Relaxed surfaces of B7N7C2H4 (Pm)

Miller indices refer to the conventional cell with roughly a = 4.3 Å, b = 2.5 Å, c = 30.5 Å, beta = 92.7°. A slab's termination, or an adsorbate's site, needn't be the most stable one. Unless it was free, the lattice is the bulk crystal's, which may come from another functional.

A (001) slab (14 B, 4 C, 8 H and 14 N atoms), relaxed in r2SCAN+rVV10 with the first 24 atoms held:
40
Lattice="2.5055 0 0 0 4.3298 0 0 0 40.7793" pbc="T T F"
C 1.253 2.86 11.162
C 0 3.699 11.167
H 0 0.028 12.045
H 1.253 2.189 12.03
B 1.253 0.724 14.653
N 0 1.446 14.651
B 0 2.89 14.652
N 1.253 3.611 14.655
B 0 1.441 17.911
N 1.253 2.162 17.911
B 1.253 3.606 17.911
N 0 4.327 17.911
B 1.253 0.724 21.166
N 0 1.445 21.166
B 0 2.889 21.166
N 1.253 3.61 21.166
B 0 1.441 24.42
N 1.253 2.162 24.42
B 1.253 3.606 24.42
N 0 4.327 24.42
B 1.253 0.725 27.674
N 0 1.446 27.674
B 0 2.89 27.674
N 1.253 3.611 27.674
H 0 1.481 6.589
H 1.253 3.644 6.593
C 0 0.819 7.463
C 1.253 4.309 7.465
H 0 1.483 8.337
H 1.253 3.648 8.341
H 0 0.038 10.297
H 1.253 2.203 10.282
N 0 0.003 30.93
B 0 1.447 30.93
N 1.253 2.168 30.93
B 1.253 3.612 30.93
B 1.253 0.721 34.189
N 0 1.442 34.191
B 0 2.886 34.189
N 1.253 3.607 34.189

A (001) slab (14 B, 4 C, 8 H and 14 N atoms), relaxed in r2SCAN+rVV10 with the first 24 atoms held:
40
Lattice="2.5055 0 0 0 4.3298 0 0 0 41.4511" pbc="T T F"
B 1.253 0.724 10.961
N 0 1.446 10.959
B 0 2.89 10.96
N 1.253 3.611 10.963
B 0 1.441 14.219
N 1.253 2.162 14.219
B 1.253 3.606 14.219
N 0 4.327 14.219
B 1.253 0.724 17.474
N 0 1.445 17.474
B 0 2.889 17.474
N 1.253 3.61 17.474
B 0 1.441 20.728
N 1.253 2.162 20.728
B 1.253 3.606 20.728
N 0 4.327 20.728
B 1.253 0.725 23.982
N 0 1.446 23.982
B 0 2.89 23.982
N 1.253 3.611 23.982
B 0 1.442 27.237
N 1.253 2.163 27.238
B 1.253 3.607 27.238
N 0 4.328 27.237
H 0 0.041 6.599
H 1.253 2.209 6.584
C 1.253 2.864 7.464
C 0 3.703 7.469
H 0 0.032 8.348
H 1.253 2.194 8.333
B 1.253 0.726 30.496
N 0 1.447 30.498
B 0 2.892 30.497
N 1.253 3.612 30.495
H 0 0.029 33.114
H 1.253 2.192 33.122
C 1.253 2.859 33.993
C 0 3.698 33.99
H 0 0.033 34.863
H 1.253 2.201 34.87
